Relaxed structures: Al0.5625Ga0.4375N/Al0.75Ga0.25N on Al0.5625Ga0.4375N(0001)

Each layer is strained to the substrate's lattice, and an alloy is one quasirandom cell.

A superlattice of the two layers (Al33Ga15N48), relaxed in r2SCAN:
96
Lattice="6.274 0 0 -3.137 5.4334 0 0 0 30.2643" pbc="T T T"
N 1.567 0.943 0.638
N 4.706 0.945 0.646
N 3.138 3.585 0.617
N -0.002 3.584 0.68
Al 3.134 1.812 1.249
Al 0.002 1.803 1.264
Ga -1.577 4.531 1.278
Ga 1.576 4.529 1.271
N 0.034 1.827 3.168
N 3.101 1.835 3.154
N -1.574 4.526 3.242
N 1.573 4.487 3.227
Al 1.572 0.91 3.783
Ga 4.701 0.913 3.794
Al -0.002 3.617 3.794
Al 3.139 3.613 3.809
N 1.605 0.889 5.678
N 4.67 0.891 5.747
N 3.139 3.616 5.716
N -0.002 3.657 5.694
Ga 0.009 1.81 6.32
Al 3.128 1.812 6.315
Al -1.569 4.533 6.296
Al 1.569 4.521 6.3
N 3.098 1.789 8.212
N 1.568 4.528 8.195
N -1.569 4.572 8.204
N 0.036 1.789 8.271
Ga 3.14 3.621 8.848
Al 1.574 0.903 8.866
Ga 4.698 0.905 8.868
Ga -0.004 3.628 8.858
N 1.572 0.94 10.777
N 4.704 0.943 10.841
N -0.003 3.586 10.813
N 3.14 3.583 10.806
Al 0.009 1.807 11.412
Al 3.129 1.807 11.416
Ga -1.569 4.533 11.434
Ga 1.569 4.524 11.433
N 0.039 1.83 13.318
N 3.099 1.83 13.318
N -1.568 4.528 13.404
N 1.569 4.486 13.388
Al 1.57 0.911 13.949
Ga 4.705 0.913 13.951
Al -0.001 3.613 13.961
Al 3.138 3.612 13.96
N 1.571 0.91 15.848
N 4.704 0.909 15.907
N 0.001 3.616 15.863
N 3.137 3.614 15.856
Al -1.571 4.531 16.434
Al 1.572 4.522 16.448
Al 0.007 1.808 16.454
Al 3.13 1.811 16.461
N 0.006 1.769 18.343
N 1.604 4.545 18.342
N -1.603 4.552 18.328
N 3.133 1.81 18.362
Al 4.706 0.907 18.942
Ga -0.003 3.623 18.947
Al 3.142 3.622 18.941
Al 1.57 0.903 18.955
N 4.707 0.943 20.842
N 3.175 3.606 20.835
N 1.569 0.902 20.864
N -0.034 3.606 20.895
Al 3.138 1.815 21.44
Al 0.002 1.807 21.454
Al -1.574 4.529 21.468
Ga 1.576 4.528 21.47
N 0 1.851 23.348
N 3.137 1.855 23.336
N -1.571 4.49 23.372
N 1.571 4.49 23.429
Ga 1.571 0.909 23.985
Ga 4.703 0.916 23.994
Al -0.006 3.621 23.992
Al 3.143 3.619 23.994
N 1.571 0.909 25.945
N -0.003 3.621 25.901
N 3.139 3.618 25.897
N 4.703 0.911 25.951
Al 0 1.814 26.504
Al 3.137 1.817 26.515
Al -1.571 4.526 26.495
Al 1.571 4.525 26.49
N 0 1.772 28.392
N 3.137 1.812 28.413
N -1.604 4.549 28.389
N 1.603 4.549 28.389
Al 1.568 0.908 28.999
Al 4.705 0.909 28.999
Ga -0.001 3.622 29
Al 3.137 3.621 28.992

A superlattice of the two layers (Al33Ga15N48), relaxed in r2SCAN:
96
Lattice="6.274 0 0 -3.137 5.4334 0 0 0 30.2643" pbc="T T T"
N 0.034 1.829 0.637
N 3.101 1.836 0.622
N -1.574 4.528 0.65
N 1.572 4.488 0.694
Al 1.572 0.904 1.237
Al -0.009 3.622 1.248
Ga 4.701 0.914 1.258
Al 3.145 3.618 1.262
N 1.605 0.886 3.133
N -0.005 3.66 3.148
N 4.67 0.892 3.207
N 3.142 3.619 3.171
Ga 0.01 1.811 3.773
Al 3.127 1.812 3.77
Al -1.568 4.533 3.758
Al 1.568 4.521 3.755
N 0.036 1.79 5.725
N 3.098 1.789 5.668
N 1.567 4.528 5.65
N -1.569 4.573 5.664
Al 1.574 0.904 6.323
Ga 4.698 0.906 6.324
Ga -0.004 3.628 6.317
Ga 3.139 3.621 6.303
N 1.571 0.941 8.234
N 4.704 0.943 8.298
N -0.002 3.586 8.271
N 3.14 3.583 8.259
Al 0.009 1.807 8.872
Al 3.129 1.809 8.872
Ga -1.57 4.533 8.89
Ga 1.571 4.524 8.889
N 0.038 1.829 10.781
N 3.099 1.833 10.772
N 1.571 4.485 10.842
N -1.57 4.527 10.857
Al 1.573 0.909 11.403
Ga 4.702 0.912 11.404
Al -0.001 3.617 11.414
Al 3.139 3.612 11.42
N 1.608 0.889 13.298
N 3.138 3.614 13.326
N 0.001 3.657 13.313
N 4.669 0.889 13.358
Ga 0.008 1.808 13.933
Al 3.131 1.813 13.934
Al -1.571 4.53 13.907
Al 1.573 4.522 13.92
N 3.133 1.809 15.84
N 1.604 4.546 15.82
N -1.603 4.552 15.806
N 0.005 1.77 15.88
Al 1.576 0.899 16.448
Al 4.699 0.903 16.435
Ga -0.004 3.631 16.439
Al 3.141 3.622 16.423
N 4.704 0.94 18.334
N 3.174 3.605 18.321
N 1.572 0.899 18.356
N -0.034 3.608 18.386
Al 0.001 1.806 18.94
Al 3.138 1.815 18.933
Al -1.574 4.527 18.959
Ga 1.576 4.527 18.963
N -0.001 1.85 20.835
N 3.137 1.854 20.828
N -1.572 4.489 20.862
N 1.571 4.49 20.92
Ga 1.57 0.908 21.474
Ga 4.703 0.915 21.487
Al -0.007 3.62 21.481
Al 3.143 3.619 21.485
N 1.571 0.909 23.434
N 4.703 0.911 23.444
N -0.003 3.62 23.39
N 3.139 3.617 23.387
Al 0.001 1.814 23.997
Al 3.135 1.817 24.006
Al -1.571 4.525 23.982
Al 1.571 4.523 23.982
N 0.002 1.773 25.886
N 3.134 1.813 25.905
N -1.603 4.549 25.874
N 1.603 4.545 25.882
Al 1.569 0.904 26.492
Al 4.705 0.908 26.485
Ga -0.003 3.623 26.495
Al 3.141 3.622 26.485
N 1.568 0.903 28.4
N 4.706 0.945 28.387
N -0.037 3.605 28.443
N 3.175 3.605 28.378
Al 0.003 1.805 29.003
Al 3.134 1.814 28.988
Al -1.576 4.532 29.008
Ga 1.577 4.528 29.01
